Relaxed structures from a DFT study of interstitial O in amorphous In-Zn oxide (In:Zn = 1:1)

They can include metastable forms and reference structures, such as a clean host or a free molecule. Learned potentials proposed many of the starting structures, and made any amorphous part.

A periodic cell (In36O91Zn36), relaxed in r2SCAN:
163
Lattice="12.6765 0 0 0 12.6765 0 0 0 12.6765" pbc="T T T"
O 12.617 1.474 0.091
O 11.879 4.91 0.119
O 11.402 9.259 0.242
Zn 12.342 11.013 0.242
Zn 1.792 1.676 0.591
O 8.661 5.018 0.62
Zn 7.009 10.365 0.795
In 1.114 5.323 0.869
O 5.654 6.756 0.943
O 0.742 7.459 0.86
In 4.473 5.016 1.051
Zn 7.609 6.472 1.406
Zn 1.937 8.833 1.412
O 3.772 9.561 1.381
Zn 10.426 5.015 1.47
O 9.543 0.373 1.647
O 2.176 0.075 1.661
Zn 11.574 1.012 1.705
O 4.843 1.214 1.788
O 10.93 3.018 1.817
Zn 11.843 8.117 1.827
O 8.752 9.709 1.834
In 4.011 11.867 1.811
O 7.499 2.411 1.92
O 1.824 3.191 1.875
O 12.062 11.768 1.972
O 6.129 11.37 2.119
Zn 4.724 7.866 2.226
Zn 6.727 0.644 2.275
O 10.495 6.801 2.271
Zn 9.366 2.201 2.606
In 10.146 11.175 2.576
Zn 3.496 2.51 2.69
O 3.53 6.309 2.66
O 4.932 3.91 2.781
O 0.457 5.498 2.79
Zn 0.971 12.414 3.028
In 0.139 3.427 3.297
O 7.621 6.922 3.253
O 11.161 9.336 3.315
Zn 6.811 3.455 3.42
In 9.246 8.257 3.38
O 1.684 8.677 3.379
O 12.471 1.357 3.586
Zn 11.436 6.164 3.93
O 5.067 8.814 3.857
Zn 3.248 9.662 3.94
In 1.913 6.453 4.021
In 6.389 10.512 4.06
O 3.881 11.558 4.067
O 6.757 0.07 4.244
O 11.08 4.29 4.157
Zn 4.684 5.282 4.17
O 8.534 2.637 4.34
Zn 0.152 9.577 4.309
O 10.075 12.146 4.434
O 3.361 1.852 4.488
O 8.276 9.738 4.665
O 0.749 11.432 4.665
O 6.428 4.668 4.885
In 4.913 0.69 4.984
O 1.343 4.165 4.964
O 9.876 7.014 5.058
In 7.944 6.119 5.171
O 0.182 6.799 5.181
In 11.87 0.356 5.346
O 3.724 6.345 5.461
In 8.134 1.02 5.592
In 10.049 3.535 5.694
O 2.958 9.394 5.938
In 4.796 8.199 5.958
In 9.576 10.829 5.96
In 2.441 11.545 6.003
In 2.191 2.688 6.064
O 5.946 10.07 6.077
O 12.555 9.141 6.194
O 1.144 0.867 6.251
O 10.205 1.557 6.309
Zn 0.329 5.205 6.338
Zn 11.149 7.8 6.276
O 6.299 1.927 6.413
O 6.798 7.378 6.386
Zn 6.713 3.881 6.738
O 8.617 4.717 6.668
Zn 1.565 8.182 6.704
Zn 7.715 9.038 6.759
O 4.345 12.538 6.852
O 3.884 3.42 7
O 11.093 11.893 7.046
O 8.117 12.085 6.953
O 11.466 4.299 7.099
O 9.643 9.129 7.171
O 1.708 6.123 7.425
Zn 12.239 10.443 7.492
In 3.733 5.457 7.601
In 6.08 11.344 7.656
O 1.339 11.348 7.789
In 4.777 1.794 7.979
Zn 9.96 5.486 8.03
O 11.468 6.952 8.048
O 4.534 7.503 7.988
O 1.304 2.913 8.124
O 5.892 5.001 8.1
In 9.829 0.549 8.226
In 1.042 0.701 8.363
In 6.603 7.059 8.528
O 6.806 9.458 8.612
O 8.429 2.031 8.678
O 1.74 8.55 8.665
In 12.077 3.332 8.845
Zn 0.614 6.917 8.841
O 8.689 6.753 8.96
O 3.042 1.238 9.051
O 11.72 1.235 9.143
In 10.25 8.252 9.148
Zn 3.608 8.57 9.276
O 11.807 9.905 9.334
O 6.101 12.182 9.52
O 10.538 4.507 9.723
In 1.253 10.317 9.684
O 3.554 4.87 9.767
Zn 7.156 1.144 9.876
O 5.502 2.327 9.854
O 9.024 12.275 9.934
Zn 9.239 3.093 10.013
O 3.424 10.531 10.004
In 2.375 3.168 10.127
In 5.726 4.41 10.214
Zn 10.503 11 10.225
O 9.2 9.496 10.407
In 7.362 10.605 10.36
O 1.157 12.376 10.351
O 6.387 6.425 10.512
In 3.265 12.595 10.622
O 0.386 3.475 10.705
O 7.831 4.21 10.733
O 0.79 6.541 10.707
Zn 11.82 5.446 10.927
Zn 12.29 0.705 11.036
Zn 2.758 6.349 10.988
In 8.634 6.141 11.075
O 10.643 7.136 11.06
O 3.909 7.906 11.123
O 1.284 9.301 11.528
O 3.061 1.87 11.744
O 9.752 2.326 11.804
Zn 12.478 7.936 11.799
O 11.121 11.989 11.754
O 7.161 1.258 11.932
Zn 5.907 7.657 11.869
O 6.078 9.62 11.891
In 3.973 9.884 11.951
In 9.198 0.286 12.166
O 8.294 11.088 12.262
O 4.366 12.059 12.308
In 5.098 1.636 12.365
Zn 11.512 3.035 12.435
O 5.593 3.743 12.396
O 2.831 5.125 12.493
O 8.04 7.59 12.501
In 9.417 9.108 12.479
In 7.797 3.237 12.639
O 1.479 10.28 12.641

A periodic cell (In36O91Zn36), relaxed in HSE06:
163
Lattice="12.6765 0 0 0 12.6765 0 0 0 12.6765" pbc="T T T"
O 12.622 1.511 0.057
In 7.765 3.224 0.09
O 11.742 4.911 0.197
O 11.344 9.236 0.206
Zn 12.313 10.981 0.229
Zn 1.798 1.683 0.597
O 0.707 7.452 0.829
Zn 6.99 10.409 0.79
In 1.019 5.326 0.851
O 5.652 6.774 0.92
In 4.453 5.045 1.034
O 3.757 9.558 1.324
Zn 1.911 8.834 1.372
Zn 7.574 6.446 1.497
O 2.135 0.03 1.609
O 9.636 0.287 1.597
O 8.312 4.64 1.581
Zn 11.637 0.957 1.691
O 4.764 1.184 1.759
Zn 10.318 4.868 1.825
Zn 11.788 8.069 1.768
O 8.749 9.723 1.827
In 3.956 11.843 1.779
O 7.477 2.158 1.909
O 10.934 2.908 1.883
O 1.825 3.175 1.892
O 12.111 11.721 1.973
O 6.059 11.314 2.149
Zn 4.727 7.903 2.208
Zn 6.596 0.564 2.34
O 10.479 6.774 2.322
Zn 9.341 2.014 2.594
In 10.196 11.147 2.57
Zn 3.541 2.56 2.7
O 4.998 3.937 2.701
O 3.588 6.331 2.67
O 0.516 5.503 2.813
Zn 0.998 12.417 3.046
Zn 7.049 3.661 3.153
In 0.163 3.42 3.307
O 7.575 7.088 3.31
O 1.693 8.694 3.338
O 11.171 9.313 3.275
In 9.265 8.284 3.387
O 12.507 1.354 3.611
O 5.041 8.848 3.854
Zn 3.233 9.689 3.942
Zn 11.522 6.236 3.978
In 1.978 6.488 3.983
O 11.057 4.361 4.058
Zn 4.759 5.273 4.142
In 6.409 10.481 4.078
O 3.778 11.604 4.074
O 6.713 0.025 4.3
O 8.586 2.619 4.305
Zn 0.154 9.592 4.275
O 10.139 12.123 4.412
O 3.407 1.912 4.502
O 8.296 9.775 4.683
O 0.744 11.436 4.678
O 6.52 4.684 4.789
In 4.881 0.675 4.995
O 1.3 4.105 4.984
O 9.9 7.044 5.059
In 7.962 6.165 5.152
O 0.32 6.838 5.204
In 11.88 0.363 5.349
O 3.759 6.321 5.447
In 8.082 1.088 5.596
In 10.077 3.546 5.618
In 4.776 8.199 5.938
O 2.939 9.386 5.927
In 9.557 10.907 5.969
In 2.427 11.538 6.004
In 2.199 2.674 6.07
O 5.922 10.076 6.077
O 12.511 9.183 6.161
O 1.168 0.854 6.259
O 10.185 1.583 6.297
Zn 0.381 5.212 6.342
Zn 11.097 7.884 6.289
O 6.29 1.961 6.426
O 6.793 7.404 6.359
O 8.656 4.731 6.6
Zn 6.721 3.922 6.66
Zn 1.506 8.176 6.654
Zn 7.718 9.06 6.741
O 8.101 12.145 6.936
O 4.352 12.55 6.865
O 3.866 3.427 7.021
O 11.492 4.283 7.047
O 11.083 11.941 7.052
O 9.642 9.2 7.17
O 1.733 6.07 7.479
Zn 12.229 10.483 7.472
In 3.749 5.451 7.611
In 6.089 11.363 7.637
O 1.337 11.356 7.788
In 4.78 1.82 7.979
Zn 10.004 5.483 7.966
O 11.476 6.971 8.005
O 4.529 7.504 7.964
O 1.315 2.879 8.131
O 5.92 5.007 8.088
In 9.838 0.605 8.233
In 1.062 0.705 8.367
In 6.587 7.074 8.464
O 1.714 8.557 8.62
O 6.818 9.476 8.588
O 8.47 2.069 8.769
In 12.093 3.344 8.819
O 8.698 6.802 8.835
Zn 0.613 6.912 8.839
O 3.069 1.234 9.072
O 11.737 1.262 9.141
In 10.28 8.287 9.104
Zn 3.572 8.556 9.248
O 11.796 9.918 9.311
O 6.133 12.167 9.503
O 10.543 4.499 9.676
In 1.25 10.314 9.659
O 5.551 2.381 9.807
O 3.598 4.856 9.795
Zn 7.153 1.146 9.88
O 9.045 12.257 9.907
O 3.408 10.526 10.008
Zn 9.233 3.141 10.12
In 2.388 3.174 10.113
In 5.777 4.425 10.224
Zn 10.491 10.979 10.245
In 7.38 10.601 10.328
O 1.155 12.372 10.334
O 6.438 6.455 10.445
O 9.184 9.441 10.43
In 3.24 12.588 10.641
O 0.417 3.569 10.662
O 0.782 6.529 10.701
In 8.672 6.263 10.885
O 10.676 7.111 10.947
Zn 12.288 0.704 11.028
O 7.918 4.328 10.972
Zn 11.837 5.381 10.957
Zn 2.737 6.329 10.999
O 3.908 7.895 11.094
O 1.231 9.305 11.488
O 3.078 1.869 11.735
O 11.113 11.998 11.748
Zn 5.879 7.608 11.842
Zn 12.449 7.928 11.757
O 7.137 1.278 11.909
O 9.692 2.336 11.897
O 6.127 9.561 11.883
In 4.025 9.87 11.914
In 9.181 0.28 12.162
O 8.269 11.091 12.235
O 4.368 12.027 12.288
In 5.098 1.646 12.378
O 5.583 3.752 12.382
O 2.779 5.165 12.547
In 9.354 9.088 12.503
Zn 11.434 3.03 12.563
O 8.191 7.388 12.563
O 1.438 10.233 12.59

A periodic cell (In36O91Zn36, charge -1, net moment 1 μB), relaxed in r2SCAN:
163
Lattice="12.6765 0 0 0 12.6765 0 0 0 12.6765" pbc="T T T"
O 0.003 1.522 0.032
O 11.906 4.958 0.139
O 11.492 9.215 0.129
Zn 12.481 10.954 0.093
Zn 1.812 1.931 0.493
O 8.678 5.068 0.557
Zn 6.992 10.202 0.731
O 5.62 6.626 0.924
O 0.853 7.539 0.915
In 1.126 5.389 0.971
In 4.432 4.897 1.065
O 3.82 9.099 1.169
Zn 10.417 5.03 1.44
Zn 7.569 6.471 1.375
Zn 1.958 8.92 1.607
O 9.141 0.269 1.692
O 5.119 1.088 1.695
Zn 11.755 1.111 1.696
Zn 11.843 8.094 1.75
O 8.841 9.663 1.72
O 10.959 2.97 1.81
In 4.022 11.93 1.82
O 12.092 11.855 1.787
O 2.414 0.716 1.946
O 7.555 2.5 1.874
O 1.741 3.386 1.857
Zn 7.013 0.48 2.135
O 6.096 11.186 2.068
O 2.236 10.774 2.193
O 10.514 6.799 2.268
Zn 4.697 7.709 2.255
In 10.175 11.189 2.455
Zn 9.373 2.187 2.569
Zn 3.389 2.343 2.697
O 3.532 6.152 2.74
O 4.835 3.729 2.769
O 0.404 5.605 2.902
Zn 1.115 12.323 2.874
O 7.625 6.94 3.218
O 11.19 9.366 3.187
In 0.126 3.462 3.332
In 9.253 8.282 3.323
Zn 6.768 3.398 3.365
O 12.569 1.347 3.55
O 1.641 8.496 3.554
O 4.932 8.781 3.84
Zn 3.151 9.774 3.873
Zn 11.451 6.205 3.992
In 6.296 10.496 4.039
In 1.928 6.413 4.135
O 4.073 11.607 4.14
O 6.838 0.048 4.163
O 11.079 4.322 4.18
Zn 4.612 5.139 4.182
Zn 0.136 9.633 4.214
O 8.553 2.631 4.312
O 10.181 12.072 4.366
O 3.435 1.887 4.565
O 8.258 9.735 4.616
O 0.796 11.452 4.594
O 6.402 4.632 4.82
In 5.017 0.716 4.957
O 1.318 4.139 5.009
O 9.887 7.028 5.014
In 7.919 6.108 5.114
In 11.932 0.303 5.282
In 8.177 0.985 5.526
O 3.674 6.246 5.524
O 0.319 6.851 5.479
In 10.035 3.521 5.695
In 4.71 8.169 5.904
O 2.91 9.461 5.911
In 9.614 10.798 5.912
In 2.485 11.606 6.012
In 2.214 2.666 6.097
O 12.285 9.304 6.077
O 5.931 10.012 6.057
O 1.188 0.82 6.229
O 10.24 1.53 6.229
O 6.744 7.344 6.323
Zn 11.062 7.816 6.317
O 6.356 1.912 6.389
Zn 0.342 5.141 6.448
Zn 1.344 8.411 6.528
O 8.595 4.731 6.618
Zn 6.705 3.874 6.705
Zn 7.671 9.009 6.657
O 4.415 12.535 6.844
O 8.14 12.063 6.904
O 11.092 11.91 7.031
O 3.899 3.362 7.065
O 11.404 4.286 7.147
O 9.565 9.121 7.163
In 3.717 5.404 7.639
Zn 12.217 10.467 7.551
In 6.114 11.311 7.618
O 1.636 5.628 7.816
O 1.324 11.321 7.792
O 4.48 7.476 7.929
In 4.828 1.721 7.973
O 1.266 2.807 8.109
O 5.889 4.989 8.079
Zn 9.925 5.465 8.056
O 11.416 6.98 8.077
In 9.854 0.585 8.183
In 0.991 0.67 8.351
In 6.549 7.067 8.484
O 1.63 8.563 8.509
O 8.485 2.092 8.647
O 6.762 9.414 8.588
Zn 0.6 6.911 8.789
In 12.121 3.41 8.914
O 8.62 6.731 8.906
O 3.056 1.19 9.016
O 11.694 1.288 9.148
In 10.154 8.25 9.139
Zn 3.527 8.586 9.137
O 11.79 9.906 9.379
O 6.119 12.173 9.477
In 1.224 10.296 9.749
Zn 7.231 1.118 9.823
O 5.546 2.283 9.835
O 10.585 4.569 9.802
O 3.603 4.806 9.816
O 3.384 10.504 9.889
O 9.029 12.344 9.907
In 2.412 3.107 10.031
Zn 9.293 3.112 10.025
In 5.731 4.372 10.193
Zn 10.456 11.031 10.22
O 1.123 12.41 10.326
O 9.155 9.544 10.36
In 7.259 10.543 10.367
O 6.319 6.426 10.489
In 3.238 12.567 10.593
O 0.476 3.458 10.732
O 7.825 4.196 10.7
O 0.72 6.713 10.732
Zn 2.713 6.257 10.945
Zn 12.238 0.712 11.015
Zn 11.682 5.735 11.041
O 3.759 7.872 10.966
In 8.48 6.165 11.067
O 10.362 7.187 11.102
O 3.123 1.877 11.709
O 9.797 2.323 11.813
Zn 0.292 8.239 11.826
O 5.942 9.579 11.815
O 11.098 11.992 11.771
O 7.199 1.265 11.876
Zn 5.748 7.623 11.867
In 3.794 9.808 11.889
O 1.327 9.955 11.881
In 9.156 0.256 12.148
O 8.214 11.063 12.208
In 5.153 1.62 12.331
Zn 11.591 3.099 12.325
O 4.161 11.936 12.323
O 5.604 3.723 12.372
In 9.485 8.98 12.386
O 2.799 5.163 12.522
O 7.904 7.656 12.505
In 7.825 3.253 12.615

A periodic cell (In36O91Zn36, charge -1, net moment 1 μB), relaxed in HSE06:
163
Lattice="12.6765 0 0 0 12.6765 0 0 0 12.6765" pbc="T T T"
O 0.01 1.505 0.039
O 11.899 4.947 0.12
O 11.471 9.214 0.102
Zn 12.48 10.94 0.062
Zn 1.827 1.9 0.5
O 8.674 5.094 0.529
Zn 6.988 10.212 0.732
O 5.624 6.623 0.945
O 0.78 7.473 0.888
In 1.094 5.345 0.99
In 4.439 4.905 1.07
O 3.794 8.966 1.141
Zn 10.408 5.035 1.417
Zn 7.585 6.494 1.371
O 5.254 1.048 1.571
O 9.185 0.27 1.682
Zn 11.75 1.104 1.696
Zn 11.788 8.079 1.712
Zn 1.971 8.693 1.668
O 8.877 9.68 1.704
O 10.963 2.986 1.82
O 12.152 11.837 1.777
In 4.092 11.999 1.808
O 7.598 2.549 1.861
O 1.675 3.368 1.869
O 2.475 0.717 1.97
Zn 7.074 0.492 2.128
O 2.514 10.59 2.098
O 6.09 11.133 2.108
O 10.483 6.788 2.276
Zn 4.757 7.667 2.336
In 10.226 11.18 2.432
Zn 9.383 2.215 2.596
Zn 3.272 2.415 2.77
O 4.811 3.712 2.75
O 3.53 6.14 2.774
O 0.399 5.6 2.924
Zn 1.125 12.382 2.872
O 7.629 6.972 3.218
O 11.204 9.35 3.164
Zn 6.755 3.402 3.348
In 9.252 8.309 3.324
In 0.077 3.468 3.351
O 12.521 1.37 3.566
O 1.651 8.461 3.599
O 4.953 8.779 3.877
Zn 3.179 9.765 3.879
Zn 11.427 6.204 3.996
In 6.298 10.51 4.071
O 6.823 0.083 4.171
O 11.049 4.326 4.205
Zn 4.603 5.126 4.195
In 1.916 6.388 4.168
Zn 0.14 9.635 4.201
O 4.059 11.641 4.183
O 8.53 2.638 4.329
O 10.267 12.006 4.344
O 0.869 11.441 4.546
O 3.462 1.936 4.611
O 8.255 9.755 4.616
O 6.406 4.656 4.801
In 5.004 0.72 4.983
O 1.301 4.114 5.018
O 9.872 7.063 5.011
In 7.917 6.134 5.106
In 11.95 0.284 5.27
O 3.664 6.241 5.548
O 0.314 6.84 5.502
In 8.12 1.034 5.568
In 10.024 3.515 5.715
In 4.708 8.167 5.926
O 2.931 9.466 5.919
In 9.591 10.836 5.904
In 2.5 11.6 6.003
In 2.203 2.667 6.119
O 12.299 9.315 6.064
O 5.932 10.02 6.074
O 1.193 0.811 6.221
O 10.206 1.519 6.203
O 6.742 7.348 6.33
Zn 11.063 7.84 6.313
O 6.328 1.944 6.408
Zn 0.336 5.133 6.46
Zn 1.351 8.428 6.515
O 8.597 4.755 6.599
Zn 6.701 3.912 6.695
Zn 7.672 9.013 6.661
O 8.119 12.078 6.883
O 4.432 12.549 6.871
O 11.087 11.93 7.013
O 3.871 3.365 7.107
O 11.402 4.261 7.16
O 9.564 9.163 7.159
Zn 12.196 10.477 7.536
In 6.121 11.312 7.627
In 3.699 5.405 7.66
O 1.626 5.604 7.843
O 1.319 11.325 7.77
O 4.473 7.471 7.937
In 4.815 1.733 7.989
O 1.272 2.782 8.11
O 5.873 5.001 8.086
Zn 9.93 5.472 8.064
O 11.387 6.999 8.076
In 9.883 0.617 8.171
In 1.001 0.662 8.342
In 6.538 7.069 8.484
O 1.62 8.562 8.498
O 8.509 2.111 8.63
O 6.748 9.405 8.597
Zn 0.583 6.918 8.777
In 12.144 3.406 8.919
O 8.604 6.745 8.904
O 3.062 1.177 9.04
O 11.714 1.293 9.128
In 10.124 8.267 9.128
Zn 3.513 8.581 9.148
O 11.78 9.916 9.363
O 6.162 12.154 9.479
In 1.217 10.298 9.714
Zn 7.266 1.108 9.8
O 5.561 2.29 9.832
O 10.613 4.561 9.79
O 3.601 4.785 9.839
O 3.366 10.502 9.88
O 9.075 12.395 9.892
In 2.426 3.083 10.026
Zn 9.297 3.128 10.028
In 5.739 4.383 10.186
Zn 10.446 11.041 10.211
O 1.117 12.404 10.308
O 9.137 9.562 10.353
In 7.212 10.505 10.385
O 6.307 6.439 10.487
In 3.211 12.555 10.614
O 0.503 3.4 10.724
O 7.831 4.223 10.693
O 0.701 6.701 10.714
Zn 12.241 0.713 11.008
Zn 11.653 5.753 11.04
Zn 2.687 6.232 10.969
O 3.727 7.865 10.98
In 8.452 6.194 11.064
O 10.328 7.198 11.084
O 3.153 1.867 11.714
O 7.235 1.308 11.842
O 9.809 2.328 11.81
Zn 0.291 8.233 11.812
O 5.898 9.579 11.833
O 1.313 9.937 11.828
O 11.092 11.997 11.771
Zn 5.712 7.623 11.877
In 3.73 9.8 11.89
In 9.157 0.264 12.127
O 8.181 11.088 12.187
In 5.194 1.684 12.275
Zn 11.604 3.086 12.331
O 4.075 11.866 12.326
O 5.619 3.764 12.36
In 9.473 8.996 12.367
O 7.896 7.685 12.498
In 7.851 3.274 12.602
O 2.788 5.177 12.575

A periodic cell (In36O91Zn36, charge -1, net moment 1 μB), relaxed in HSE06:
163
Lattice="12.6765 0 0 0 12.6765 0 0 0 12.6765" pbc="T T T"
O 12.635 1.578 0.112
In 7.711 3.223 0.118
O 11.722 4.973 0.22
O 11.503 9.17 0.207
Zn 12.544 10.918 0.173
Zn 1.803 1.661 0.699
Zn 7.081 10.322 0.822
In 1.011 5.304 0.913
O 5.647 6.724 0.92
O 0.864 7.436 0.884
In 4.362 5.087 0.965
O 3.51 9.779 1.304
Zn 7.595 6.422 1.435
O 9.774 0.31 1.622
O 8.33 4.654 1.571
Zn 11.743 0.897 1.734
O 4.81 1.222 1.714
Zn 2.392 8.252 1.706
O 8.907 9.682 1.721
In 4.003 11.839 1.744
Zn 10.311 4.912 1.82
Zn 11.887 8.049 1.805
O 2.241 0.2 1.868
O 7.534 2.16 1.929
O 1.866 3.267 1.899
O 12.306 11.659 1.931
O 10.972 3.001 1.956
O 6.167 11.337 2.11
O 10.462 6.801 2.321
Zn 6.616 0.58 2.36
O 3.314 6.524 2.372
In 10.359 11.114 2.514
Zn 9.399 1.999 2.641
Zn 3.668 2.636 2.583
O 5.081 4.139 2.62
Zn 5.191 7.38 2.664
O 0.44 5.516 2.844
Zn 7.088 3.682 3.156
In 0.098 3.436 3.337
O 7.434 7.103 3.264
O 11.206 9.266 3.295
Zn 1.107 12.458 3.287
In 9.203 8.328 3.351
O 1.69 8.591 3.544
O 12.499 1.365 3.638
O 4.994 8.737 3.917
Zn 3.217 9.668 3.94
O 4.116 11.406 3.905
Zn 11.476 6.271 4.017
In 1.988 6.323 4.081
In 6.231 10.578 4.111
O 11.084 4.389 4.223
O 6.582 0.157 4.334
O 8.604 2.641 4.313
Zn 0.145 9.609 4.341
O 10.24 12.066 4.376
O 3.984 2.627 4.5
Zn 4.666 4.521 4.574
O 8.208 9.829 4.601
In 4.625 0.661 4.912
O 6.588 4.58 4.881
O 0.657 11.44 4.858
O 1.355 4.15 4.962
O 9.796 7.091 5.024
In 7.898 6.16 5.142
O 2.56 0.572 5.229
O 0.274 6.796 5.26
In 11.812 0.419 5.446
O 3.769 6.134 5.383
In 7.904 1.187 5.655
In 10.057 3.529 5.709
In 2.19 2.514 5.84
In 4.734 8.121 5.948
In 9.467 10.964 5.924
O 2.93 9.382 6
O 5.923 9.987 6.116
O 12.439 9.165 6.228
In 2.451 11.449 6.205
O 9.992 1.572 6.342
Zn 10.991 7.91 6.298
Zn 0.349 5.166 6.367
O 6.732 7.35 6.381
O 0.394 1.638 6.639
O 6.327 2.129 6.646
O 8.687 4.8 6.658
Zn 1.43 8.171 6.66
Zn 7.65 9.039 6.656
Zn 6.858 3.975 6.865
O 8.034 12.165 6.93
O 4.587 12.499 6.853
O 3.559 3.383 7.146
O 9.539 9.225 7.132
O 10.958 11.947 7.11
O 11.476 4.307 7.162
O 1.648 6.126 7.527
Zn 12.15 10.515 7.499
In 3.631 5.406 7.677
In 6.129 11.343 7.665
O 1.184 11.49 7.833
In 4.714 1.822 7.959
Zn 9.947 5.54 8.039
O 4.408 7.487 7.958
O 5.829 5.028 8.146
O 11.355 7.038 8.058
In 9.776 0.662 8.276
In 0.967 0.846 8.469
In 6.471 7.153 8.511
O 1.618 8.659 8.661
O 6.733 9.432 8.669
O 3.05 0.962 8.786
O 8.423 2.162 8.832
O 8.572 6.845 8.837
Zn 0.496 7.036 8.841
O 1.332 3.013 8.938
In 11.989 3.413 8.944
In 10.128 8.366 9.102
Zn 3.514 8.657 9.198
O 11.611 1.376 9.306
O 11.731 9.946 9.36
O 6.142 12.162 9.558
O 10.48 4.609 9.778
In 1.163 10.408 9.759
Zn 7.114 1.165 9.884
O 5.415 2.353 9.872
O 3.575 5.006 9.855
O 3.367 10.547 9.933
O 9.059 12.371 9.978
Zn 9.21 3.18 10.202
In 5.715 4.425 10.245
Zn 10.442 11.044 10.292
O 9.112 9.534 10.448
In 7.245 10.588 10.447
O 1.126 12.493 10.378
O 6.304 6.504 10.496
In 3.255 12.635 10.503
In 2.369 3.519 10.686
O 0.685 6.728 10.739
O 0.265 3.789 10.895
In 8.475 6.301 10.882
O 7.823 4.342 10.999
Zn 2.66 6.451 10.964
O 10.38 7.217 11.018
Zn 12.229 0.704 11.12
Zn 11.633 5.709 11.087
O 3.78 7.973 11.106
O 3.018 1.885 11.767
O 1.292 9.982 11.822
O 11.132 11.959 11.843
O 7.132 1.319 11.913
Zn 5.775 7.707 11.898
Zn 0.317 8.275 11.868
In 3.767 9.934 11.932
O 9.671 2.381 11.969
O 5.955 9.632 11.959
In 9.181 0.289 12.199
O 8.225 11.146 12.247
O 4.268 12.123 12.225
In 5.081 1.611 12.307
O 5.486 3.754 12.366
O 2.663 5.037 12.386
In 9.532 8.927 12.426
Zn 11.396 3.068 12.632
O 8.06 7.479 12.565

A periodic cell (In36O91Zn36, charge -1, net moment 1 μB), relaxed in HSE06:
163
Lattice="12.6765 0 0 0 12.6765 0 0 0 12.6765" pbc="T T T"
O 12.594 1.533 0.056
In 7.713 3.221 0.118
Zn 12.533 10.898 0.134
O 11.534 9.14 0.22
O 11.663 5.033 0.26
Zn 1.743 1.722 0.522
In 0.976 5.273 0.897
O 0.897 7.426 0.921
Zn 7.113 10.29 0.877
In 4.307 5.017 1.042
O 5.622 6.653 0.966
Zn 7.574 6.385 1.445
O 3.409 9.849 1.381
O 9.768 0.283 1.624
O 4.859 1.209 1.637
O 8.327 4.632 1.592
Zn 11.696 0.949 1.693
O 8.939 9.656 1.679
O 1.77 3.258 1.841
Zn 10.303 4.899 1.766
Zn 11.922 8.036 1.835
Zn 2.425 8.21 1.771
In 4.012 11.874 1.772
O 7.562 2.14 1.923
O 10.988 2.978 1.905
O 12.351 11.686 1.884
O 2.346 0.475 1.975
O 6.144 11.318 2.141
Zn 6.63 0.566 2.326
O 10.445 6.814 2.31
Zn 3.346 2.233 2.527
O 3.346 6.502 2.461
In 10.392 11.096 2.469
Zn 9.417 2.028 2.625
O 5.135 4.107 2.708
Zn 5.23 7.364 2.718
O 0.455 5.496 2.859
Zn 7.101 3.63 3.199
Zn 1.048 12.47 3.166
O 7.416 7.093 3.276
In 9.211 8.317 3.335
O 11.247 9.284 3.295
In 0.106 3.421 3.36
O 12.465 1.349 3.599
O 1.711 8.569 3.605
O 4.992 8.784 3.914
Zn 11.424 6.216 3.97
Zn 3.214 9.717 3.956
O 4.059 11.512 3.995
In 1.935 6.349 4.13
In 6.204 10.622 4.143
O 4.16 2.705 4.193
O 11.057 4.339 4.203
O 6.62 0.157 4.323
O 8.602 2.638 4.314
Zn 0.191 9.645 4.357
O 10.27 11.997 4.36
Zn 4.646 4.618 4.617
O 8.218 9.827 4.568
O 0.824 11.494 4.804
O 6.569 4.566 4.922
O 1.34 4.147 5.029
O 9.769 7.105 5.033
In 4.779 0.825 5.056
In 7.906 6.12 5.146
O 0.131 6.793 5.235
In 11.8 0.367 5.381
O 3.749 6.191 5.405
O 2.747 0.927 5.46
In 7.946 1.161 5.654
In 10.066 3.513 5.732
In 9.481 10.946 5.939
In 4.738 8.157 5.956
O 2.992 9.463 6.021
O 5.999 9.96 6.133
O 12.508 9.188 6.234
In 2.584 11.605 6.16
O 9.979 1.541 6.319
In 1.984 2.68 6.296
Zn 11.107 7.852 6.255
Zn 0.291 5.239 6.394
O 6.718 7.319 6.373
Zn 7.729 8.946 6.427
O 6.249 2.067 6.527
O 0.272 1.515 6.619
O 8.676 4.768 6.669
Zn 1.534 8.305 6.747
Zn 6.816 3.953 6.87
O 8.042 12.142 6.936
O 4.628 12.434 6.909
O 3.784 3.469 6.981
O 9.533 9.199 7.112
O 10.969 11.929 7.101
O 11.466 4.302 7.175
O 1.663 6.204 7.476
Zn 12.194 10.535 7.502
In 3.658 5.457 7.674
In 6.171 11.271 7.725
O 1.26 11.481 7.791
In 4.717 1.818 7.981
Zn 9.945 5.53 8.044
O 4.413 7.505 7.969
O 11.365 7.043 8.062
O 5.855 5.04 8.174
In 9.8 0.671 8.266
In 0.916 0.796 8.453
O 1.368 3.034 8.506
In 6.484 7.193 8.525
O 1.653 8.656 8.719
O 3.024 1.016 8.798
O 8.393 2.157 8.775
O 8.573 6.853 8.832
Zn 0.506 7.044 8.849
O 6.614 9.412 8.804
In 12.05 3.441 8.983
In 10.111 8.375 9.086
O 11.621 1.385 9.298
Zn 3.566 8.66 9.259
O 11.726 9.96 9.351
O 6.133 12.155 9.594
O 10.451 4.602 9.772
O 3.527 4.973 9.823
In 1.172 10.404 9.758
Zn 7.148 1.13 9.884
O 5.424 2.353 9.87
O 3.379 10.54 9.965
O 9.086 12.421 9.98
Zn 9.189 3.162 10.169
In 5.69 4.435 10.264
Zn 10.397 11.029 10.288
In 2.233 3.449 10.435
O 1.113 12.479 10.361
O 6.289 6.507 10.508
O 9.089 9.529 10.485
In 7.156 10.536 10.54
In 3.261 12.616 10.475
O 0.695 6.721 10.743
O 0.234 3.778 10.897
In 8.473 6.267 10.866
O 7.803 4.321 10.988
Zn 2.668 6.402 11.009
O 10.38 7.199 11.004
Zn 12.166 0.66 11.082
Zn 11.66 5.668 11.081
O 3.758 7.961 11.16
O 2.989 1.915 11.66
O 1.307 9.976 11.824
O 11.104 11.916 11.848
O 7.121 1.346 11.895
O 9.683 2.385 11.945
Zn 5.737 7.659 11.946
Zn 0.366 8.249 11.894
In 3.718 9.928 11.993
O 5.906 9.587 12.076
In 9.166 0.303 12.196
In 5.062 1.643 12.248
O 4.184 12.113 12.247
O 8.114 11.228 12.258
O 5.477 3.764 12.395
O 2.667 5.04 12.429
In 9.586 8.803 12.413
Zn 11.459 3.118 12.516
O 8.058 7.424 12.571
